Relaxed surfaces of Nb2CRh (R-3m)

Miller indices refer to the conventional cell with roughly a = 3.1 Å, c = 19.9 Å. A slab's termination, or an adsorbate's site, needn't be the most stable one. Unless it was free, the lattice is the bulk crystal's, which may come from another functional.

A (10-14) slab (7 C, 14 Nb and 7 Rh atoms), relaxed in PBEsol:
28
Lattice="3.0586 0 0 0 7.614 0 0 0 29.2741" pbc="T T F"
C 1.529 6.514 7.397
Nb 0 5.001 7.48
Nb 0 0.372 7.779
Rh 1.529 2.819 7.942
Nb 1.529 6.211 9.655
C 0 0.114 9.897
Rh 0 3.988 10.041
Nb 1.529 1.599 10.169
Nb 0 7.352 12.031
C 1.529 1.243 12.294
Rh 1.529 5.057 12.252
Nb 0 2.75 12.525
Nb 1.529 0.939 14.427
C 0 2.457 14.637
Rh 0 6.264 14.637
Nb 1.529 3.975 14.847
Nb 0 2.164 16.749
C 1.529 3.672 16.98
Rh 1.529 7.472 17.022
Nb 0 5.177 17.243
Nb 1.529 3.316 19.105
Rh 0 0.926 19.233
C 0 4.801 19.377
Nb 1.529 6.318 19.619
Rh 1.529 2.096 21.332
Nb 0 4.543 21.495
Nb 0 7.528 21.795
C 1.529 6.014 21.877

A (0001) slab (2 C, 4 Nb and 2 Rh atoms), relaxed in PBEsol with the first 3 atoms held:
8
Lattice="3.0586 0 0 -1.5293 2.6488 0 0 0 26.1377" pbc="T T F"
C 1.529 0.883 10.763
Nb 0 0 12.002
Rh 0 1.766 14.135
Rh 0 0 7.543
Nb 0 1.766 9.494
Nb 1.529 0.883 16.248
C 0 0 17.499
Nb 0 1.766 18.688

A (10-17) slab (14 C, 28 Nb and 14 Rh atoms), relaxed in PBEsol:
56
Lattice="3.0586 0 0 0 18.2975 0 0 0 28.4509" pbc="T T F"
Rh 0 7.7 7.803
Nb 0 14.324 8.147
C 0 3.838 8.184
Nb 1.529 5.362 8.206
C 1.529 12.868 8.152
Nb 1.529 2.401 8.639
Nb 0 11.426 8.633
Rh 1.529 9.421 9.482
Rh 0 0.403 9.61
Nb 1.529 16.359 10.032
Nb 0 7.12 10.134
C 0 14.816 10.183
C 1.529 5.615 10.318
Nb 1.529 13.261 10.407
Nb 0 4.091 10.461
Rh 0 11.139 11.282
Rh 1.529 2.052 11.395
Nb 1.529 8.862 12.112
Nb 0 18.081 12.092
C 1.529 16.554 12.172
C 0 7.354 12.306
Nb 0 15.037 12.323
Nb 1.529 5.836 12.469
Rh 1.529 12.842 13.183
Rh 0 3.68 13.293
Nb 0 10.671 14.018
Nb 1.529 1.532 14.106
C 0 0 14.225
C 1.529 9.149 14.225
Nb 1.529 16.766 14.344
Nb 0 7.626 14.433
Rh 0 14.617 15.158
Rh 1.529 5.455 15.268
Nb 1.529 12.461 15.982
Nb 0 3.261 16.128
C 0 10.944 16.145
C 1.529 1.743 16.279
Nb 1.529 9.436 16.339
Nb 0 0.216 16.359
Rh 1.529 16.245 17.055
Rh 0 7.159 17.169
Nb 1.529 5.036 18.044
Nb 0 14.206 17.99
C 1.529 12.682 18.133
C 0 3.482 18.267
Nb 0 11.177 18.317
Nb 1.529 1.938 18.419
Rh 0 17.894 18.841
Rh 1.529 8.877 18.969
Nb 0 6.872 19.818
Nb 1.529 15.897 19.812
Nb 1.529 12.936 20.245
Nb 0 3.973 20.304
C 1.529 5.43 20.298
C 0 14.459 20.267
Rh 0 10.598 20.648

A (10-11) slab (12 C, 24 Nb and 12 Rh atoms), relaxed in PBEsol:
48
Lattice="3.0586 0 0 0 13.6057 0 0 0 30.5387" pbc="T T F"
Rh 0 10.19 7.947
Nb 1.529 12.286 8.167
Nb 0 5.237 8.297
C 0 0.148 8.562
C 1.529 6.671 8.552
Nb 0 8.015 9.288
Nb 1.529 1.392 9.396
Rh 0 3.639 10.228
Rh 1.529 10.459 10.202
Nb 0 12.692 10.599
Nb 1.529 5.851 10.679
C 1.529 0.446 11.309
C 0 7.235 11.307
Nb 1.529 8.541 12.034
Nb 0 1.739 12.089
Rh 0 10.768 12.676
Rh 1.529 3.962 12.756
Nb 0 6.192 13.226
Nb 1.529 12.988 13.199
C 0 0.716 13.952
C 1.529 7.533 13.95
Nb 1.529 2.037 14.712
Nb 0 8.847 14.693
Rh 0 4.256 15.281
Rh 1.529 11.069 15.257
Nb 1.529 6.478 15.846
Nb 0 13.288 15.827
C 1.529 1.003 16.587
C 0 7.791 16.588
Nb 0 2.337 17.34
Nb 1.529 9.133 17.313
Rh 0 11.363 17.782
Rh 1.529 4.556 17.862
Nb 1.529 13.585 18.45
Nb 0 6.784 18.504
C 0 1.273 19.23
C 1.529 8.089 19.231
Nb 1.529 2.633 19.94
Nb 0 9.474 19.86
Rh 0 4.865 20.336
Rh 1.529 11.686 20.311
Nb 0 0.327 21.143
Nb 1.529 7.31 21.25
C 1.529 1.571 21.977
C 0 8.654 21.987
Nb 1.529 10.088 22.242
Nb 0 3.039 22.372
Rh 1.529 5.135 22.592
